Relaxed structures from a DFT study of the etch step (*CH2)(*O)2SiF + H(g) → (*O)2SiHF + *CH2• (H• breaking the Si-C back bond, from the Si side; CH2 in place of one of the site's O neighbours) on α-cristobalite SiO2(101) with 4.9 single silanols per nm²

They can include metastable forms and reference structures, such as a clean host or a free molecule. Learned potentials proposed many of the starting structures, and made any amorphous part.

A slab (CFH18O62Si32, net moment 1 μB), relaxed in r2SCAN+rVV10 with the first 40 atoms held:
114
Lattice="12.8567 0 0 -2.0524 12.6918 0 0 0 22.5" pbc="T T F"
H 7.08 2.814 6
H 3.353 5.987 6
H -0.375 9.16 6
H 8.755 12.333 6
H 1.73 0.184 6.474
H 10.859 3.357 6.474
H 7.132 6.53 6.474
H 3.405 9.703 6.474
O 5.86 1.102 7.332
O 2.133 4.275 7.332
O 11.262 7.448 7.332
O 7.535 10.621 7.332
Si 6.589 2.542 7.355
Si 2.862 5.715 7.355
Si -0.866 8.888 7.355
Si 8.264 12.061 7.355
Si 2.254 0.295 7.843
O 9.267 0.518 7.774
Si 11.383 3.467 7.843
O 5.539 3.691 7.774
Si 7.656 6.64 7.843
O 1.812 6.864 7.774
Si 3.929 9.813 7.843
O 10.941 10.037 7.774
O 0 2.816 7.898
O 9.129 5.989 7.898
O 5.402 9.162 7.898
O 1.675 12.335 7.898
Si 5.232 0.017 8.345
O 2.383 1.84 8.29
Si 1.505 3.19 8.345
O 11.512 5.013 8.29
Si 10.634 6.363 8.345
O 7.785 8.186 8.29
Si 6.907 9.536 8.345
O 4.058 11.358 8.29
O 7.806 2.577 8.414
O 4.078 5.75 8.414
O 0.351 8.923 8.414
O 9.481 12.096 8.414
Si 9.102 1.715 8.86
O 10.407 2.67 8.863
Si 5.378 4.89 8.853
O 6.678 5.849 8.862
Si 1.65 8.064 8.853
O 2.953 9.02 8.865
Si 10.779 11.239 8.851
O -0.774 12.192 8.864
O 5.243 0.65 9.826
O 1.557 3.869 9.806
O 10.671 7.028 9.812
O 6.899 10.164 9.834
O 5.206 4.296 10.347
O 8.899 1.145 10.365
O 1.449 7.492 10.35
O 10.574 10.675 10.352
O 0.175 2.177 11.207
O 9.144 5.436 11.211
O 1.712 11.673 11.229
Si 4.547 0.399 11.253
Si 0.905 3.618 11.252
Si 9.988 6.815 11.25
O 5.503 8.501 11.315
Si 6.255 9.931 11.293
O 3.534 1.613 11.579
O -0.144 4.796 11.59
O 9.011 8.052 11.584
O 5.226 11.131 11.637
Si 9.455 1.415 11.874
Si 5.694 4.495 11.881
Si 1.939 7.685 11.883
Si 11.075 10.885 11.877
O 10.942 0.787 12.026
O 9.621 3.014 12.121
O 7.177 3.895 12.123
O 3.406 7.056 12.096
O -0.33 10.218 12.092
O -1.604 12.449 12.244
Si 12.479 1.142 12.328
Si 8.717 4.335 12.325
O 5.787 6.058 12.258
O 2.061 9.251 12.268
O 5.697 0.415 12.391
O 2.067 3.659 12.38
O 11.145 6.781 12.38
Si 4.944 7.429 12.407
O 7.433 10.001 12.401
Si 1.207 10.616 12.358
Si 3.351 2.739 12.733
Si -0.391 5.917 12.736
O 4.662 3.68 12.829
O 0.881 6.91 12.835
Si 8.757 9.142 12.756
Si 4.947 12.232 12.791
O 10.014 10.156 12.857
C 8.404 0.638 13.189
H 9.094 0.078 13.831
H 7.99 1.44 13.811
O -0.195 1.828 13.798
O 8.95 4.965 13.81
O 1.392 11.312 13.822
O 5.065 8.032 13.902
O 2.975 2.012 14.142
H 9.865 4.951 14.127
O -0.756 5.187 14.146
F 4.506 11.434 14.105
H 0.701 1.787 14.162
H 5.946 8.217 14.247
O 8.428 8.4 14.163
H 3.327 1.127 14.288
H -0.379 4.314 14.302
H 8.786 7.519 14.31
H 2.206 11.092 14.289
H 7.05 10.71 15.252

A slab (CFH18O62Si32, net moment 1 μB), relaxed in r2SCAN+rVV10 with the first 40 atoms held:
114
Lattice="12.8567 0 0 -2.0524 12.6918 0 0 0 22.5" pbc="T T F"
H 7.08 2.814 6
H 3.353 5.987 6
H -0.375 9.16 6
H 8.755 12.333 6
H 1.73 0.184 6.474
H 10.859 3.357 6.474
H 7.132 6.53 6.474
H 3.405 9.703 6.474
O 5.86 1.102 7.332
O 2.133 4.275 7.332
O 11.262 7.448 7.332
O 7.535 10.621 7.332
Si 6.589 2.542 7.355
Si 2.862 5.715 7.355
Si -0.866 8.888 7.355
Si 8.264 12.061 7.355
Si 2.254 0.294 7.843
O 9.266 0.518 7.774
Si 11.383 3.467 7.843
O 5.539 3.691 7.774
Si 7.656 6.64 7.843
O 1.812 6.864 7.774
Si 3.929 9.813 7.843
O 10.942 10.037 7.774
O 0 2.816 7.898
O 9.129 5.989 7.898
O 5.402 9.162 7.898
O 1.675 12.335 7.898
Si 5.232 0.017 8.345
O 2.383 1.84 8.29
Si 1.505 3.19 8.345
O 11.512 5.013 8.29
Si 10.634 6.363 8.345
O 7.785 8.186 8.29
Si 6.907 9.536 8.345
O 4.058 11.358 8.29
O 7.806 2.577 8.414
O 4.078 5.75 8.414
O 0.351 8.923 8.414
O 9.48 12.096 8.414
Si 10.773 11.241 8.849
Si 9.103 1.713 8.863
O 10.409 2.663 8.85
Si 5.375 4.889 8.854
O 6.677 5.844 8.861
Si 1.649 8.062 8.857
O 2.954 9.019 8.867
O -0.772 12.184 8.864
O 1.595 3.899 9.788
O 10.702 7.053 9.801
O 6.882 10.158 9.838
O 5.258 0.584 9.861
O 5.187 4.289 10.346
O 10.491 10.716 10.348
O 8.936 1.158 10.381
O 1.458 7.488 10.358
O 0.278 2.18 11.188
Si 0.985 3.63 11.245
O 8.999 5.665 11.206
Si 10.007 6.92 11.241
O 5.631 8.305 11.236
O 1.647 11.596 11.203
Si 4.548 0.282 11.274
Si 6.237 9.804 11.269
O 3.567 1.515 11.614
O -0.089 4.776 11.601
O 9.145 8.234 11.569
O 5.051 10.843 11.642
O 9.802 3.259 11.733
Si 9.565 1.643 11.811
Si 5.731 4.414 11.869
Si 1.931 7.677 11.899
Si 11.013 10.928 11.862
O 10.994 0.915 12.05
O 7.246 3.872 12.004
O -0.443 10.145 11.997
O 3.419 7.101 12.112
Si 8.76 4.411 12.198
O -1.568 12.477 12.221
Si 12.551 1.189 12.328
O 2.18 3.662 12.34
O 1.957 9.235 12.316
Si 1.069 10.577 12.334
O 5.748 5.945 12.353
O 11.156 6.753 12.368
Si 4.984 7.361 12.398
O 7.369 9.983 12.409
O 5.659 0.158 12.466
Si 3.401 2.673 12.731
Si -0.383 5.889 12.735
O 4.771 3.523 12.828
Si 8.751 9.236 12.773
O 0.896 6.871 12.851
O 9.938 10.324 12.909
Si 4.576 11.644 12.957
C 8.553 1.375 13.294
H 7.54 1.738 13.406
O 9.005 4.846 13.744
O -0.085 1.882 13.79
O 5.171 8.059 13.846
O 1.093 11.327 13.785
H 5.679 12.065 13.805
F 3.708 10.7 13.908
H 9.927 4.862 14.04
H 0.824 1.856 14.126
O 2.959 1.976 14.141
O -0.771 5.153 14.137
H 3.194 1.045 14.243
H 9.046 1.09 14.218
H 6.069 8.119 14.194
O 8.429 8.448 14.156
H -0.397 4.277 14.29
H 1.839 11.066 14.335
H 9.003 7.73 14.436

A slab (CFH18O62Si32, net moment 1 μB), relaxed in r2SCAN+rVV10 with the first 40 atoms held:
114
Lattice="12.8567 0 0 -2.0524 12.6918 0 0 0 22.5" pbc="T T F"
H 7.08 2.814 6
H 3.353 5.987 6
H -0.375 9.16 6
H 8.755 12.333 6
H 1.73 0.184 6.474
H 10.859 3.357 6.474
H 7.132 6.53 6.474
H 3.405 9.703 6.474
O 5.86 1.102 7.332
O 2.133 4.275 7.332
O 11.262 7.448 7.332
O 7.535 10.621 7.332
Si 6.589 2.542 7.355
Si 2.862 5.715 7.355
Si -0.866 8.888 7.355
Si 8.264 12.061 7.355
Si 2.254 0.295 7.843
O 9.267 0.518 7.774
Si 11.383 3.467 7.843
O 5.539 3.691 7.774
Si 7.656 6.64 7.843
O 1.812 6.864 7.774
Si 3.929 9.813 7.843
O 10.941 10.037 7.774
O 0 2.816 7.898
O 9.129 5.989 7.898
O 5.402 9.162 7.898
O 1.675 12.335 7.898
Si 5.232 0.017 8.345
O 2.383 1.84 8.29
Si 1.505 3.19 8.345
O 11.512 5.013 8.29
Si 10.634 6.363 8.345
O 7.785 8.186 8.29
Si 6.907 9.536 8.345
O 4.058 11.358 8.29
O 7.806 2.577 8.414
O 4.078 5.75 8.414
O 0.351 8.923 8.414
O 9.481 12.096 8.414
Si 10.77 11.239 8.849
Si 9.104 1.714 8.862
O 10.409 2.667 8.852
Si 5.377 4.891 8.852
O 6.677 5.848 8.86
Si 1.647 8.061 8.854
O 2.951 9.02 8.868
O -0.771 12.181 8.866
O 1.592 3.889 9.792
O 10.721 7.053 9.797
O 6.908 10.16 9.837
O 5.238 0.57 9.87
O 5.193 4.297 10.345
O 1.445 7.468 10.346
O 10.471 10.708 10.345
O 8.939 1.164 10.377
O 0.295 2.139 11.183
Si 0.969 3.604 11.241
O 9.025 5.615 11.155
Si 10.012 6.885 11.224
Si 4.535 0.31 11.296
O 5.531 8.435 11.262
Si 6.268 9.879 11.288
O 1.619 11.625 11.254
O 3.584 1.57 11.621
O -0.13 4.73 11.585
O 9.13 8.182 11.554
O 5.225 11.052 11.666
Si 9.548 1.609 11.826
O 9.781 3.229 11.81
Si 5.727 4.473 11.865
Si 1.9 7.644 11.89
Si 10.99 10.893 11.861
O 10.992 0.901 12.047
O 7.23 3.905 12.036
O -0.463 10.106 11.972
O 3.396 7.092 12.11
Si 8.755 4.414 12.206
O -1.591 12.437 12.241
Si 12.548 1.162 12.327
O 5.768 6.026 12.287
O 1.896 9.2 12.315
Si 1.037 10.561 12.33
O 2.148 3.674 12.351
O 11.147 6.722 12.366
Si 4.951 7.413 12.389
O 7.401 9.939 12.433
O 5.621 0.164 12.503
Si 3.403 2.728 12.739
Si -0.403 5.841 12.728
O 4.745 3.62 12.835
O 0.881 6.817 12.839
Si 8.765 9.162 12.784
O 9.95 10.255 12.92
Si 4.379 11.516 12.961
C 8.519 1.274 13.273
H 7.497 1.613 13.373
H 3.499 10.457 13.417
O 9.003 4.948 13.726
O -0.079 1.869 13.783
O 1.097 11.33 13.773
O 5.107 8.068 13.863
H 9.916 4.9 14.044
H 0.832 1.848 14.113
O -0.783 5.101 14.129
H 8.971 0.901 14.184
O 2.981 2.04 14.158
H 8.84 7.448 14.244
H 5.999 8.179 14.211
O 8.48 8.336 14.152
F 5.282 11.821 14.22
H 3.356 1.171 14.339
H -0.439 4.208 14.258
H 0.909 10.806 14.555

A slab (CFH18O62Si32, net moment 1 μB), relaxed in r2SCAN+rVV10 with the first 40 atoms held:
114
Lattice="12.8567 0 0 -2.0524 12.6918 0 0 0 22.5" pbc="T T F"
H 7.08 2.814 6
H 3.353 5.987 6
H -0.375 9.16 6
H 8.755 12.333 6
H 1.73 0.184 6.474
H 10.859 3.357 6.474
H 7.132 6.53 6.474
H 3.405 9.703 6.474
O 5.86 1.102 7.332
O 2.133 4.275 7.332
O 11.262 7.448 7.332
O 7.535 10.621 7.332
Si 6.589 2.542 7.355
Si 2.862 5.715 7.355
Si -0.866 8.888 7.355
Si 8.264 12.061 7.355
Si 2.254 0.295 7.843
O 9.267 0.518 7.774
Si 11.383 3.467 7.843
O 5.539 3.691 7.774
Si 7.656 6.64 7.843
O 1.812 6.864 7.774
Si 3.929 9.813 7.843
O 10.941 10.037 7.774
O 0 2.816 7.898
O 9.129 5.989 7.898
O 5.402 9.162 7.898
O 1.675 12.335 7.898
Si 5.232 0.017 8.345
O 2.383 1.84 8.29
Si 1.505 3.19 8.345
O 11.512 5.013 8.29
Si 10.634 6.363 8.345
O 7.785 8.186 8.29
Si 6.907 9.536 8.345
O 4.058 11.358 8.29
O 7.806 2.577 8.414
O 4.078 5.75 8.414
O 0.351 8.923 8.414
O 9.481 12.096 8.414
Si 10.772 11.24 8.847
Si 9.105 1.715 8.862
O 10.409 2.668 8.852
Si 5.376 4.892 8.851
O 6.676 5.848 8.862
Si 1.644 8.06 8.851
O 2.951 9.016 8.87
O -0.77 12.182 8.865
O 1.606 3.894 9.789
O 10.722 7.048 9.798
O 5.246 0.571 9.869
O 6.914 10.131 9.853
O 5.186 4.305 10.347
O 1.406 7.463 10.334
O 10.484 10.709 10.341
O 8.939 1.167 10.377
O 0.311 2.128 11.154
Si 0.981 3.592 11.233
O 9.032 5.604 11.156
Si 10.025 6.873 11.232
Si 4.556 0.295 11.299
O 5.494 8.468 11.315
Si 6.309 9.874 11.327
O 1.668 11.593 11.256
O 3.587 1.542 11.629
O -0.125 4.707 11.582
O 9.153 8.172 11.574
O 5.322 11.094 11.713
Si 9.56 1.596 11.825
O 9.777 3.219 11.831
Si 11.02 10.9 11.85
Si 5.721 4.466 11.867
Si 1.887 7.61 11.87
O 11.01 0.892 12.019
O 7.224 3.9 12.027
O 3.378 7.02 12.025
O -0.437 10.103 11.954
Si 8.749 4.408 12.208
O -1.552 12.445 12.225
Si 12.565 1.157 12.303
O 2.155 3.652 12.349
O 5.751 6.016 12.318
O 1.912 9.161 12.317
Si 1.067 10.534 12.325
O 11.161 6.69 12.365
Si 4.911 7.395 12.375
O 5.646 0.166 12.502
O 7.442 9.876 12.467
Si 3.407 2.706 12.74
Si -0.396 5.809 12.733
O 4.746 3.604 12.835
O 0.889 6.786 12.842
Si 8.836 9.15 12.823
O 9.98 10.289 12.914
Si 4.408 11.523 12.971
C 8.551 1.23 13.279
H 7.543 1.6 13.412
H 3.526 10.438 13.355
O 8.954 4.946 13.732
O -0.076 1.877 13.756
O 5.07 8.095 13.83
O 1.123 11.301 13.77
H 0.831 1.851 14.098
H 9.865 4.965 14.059
O -0.762 5.06 14.132
H 9.005 0.805 14.164
O 2.99 2.026 14.165
H -0.476 4.141 14.217
H 8.558 7.432 14.231
O 8.795 8.364 14.231
H 3.36 1.154 14.343
F 5.225 11.833 14.287
H 0.815 10.809 14.535
H 4.964 7.57 14.624
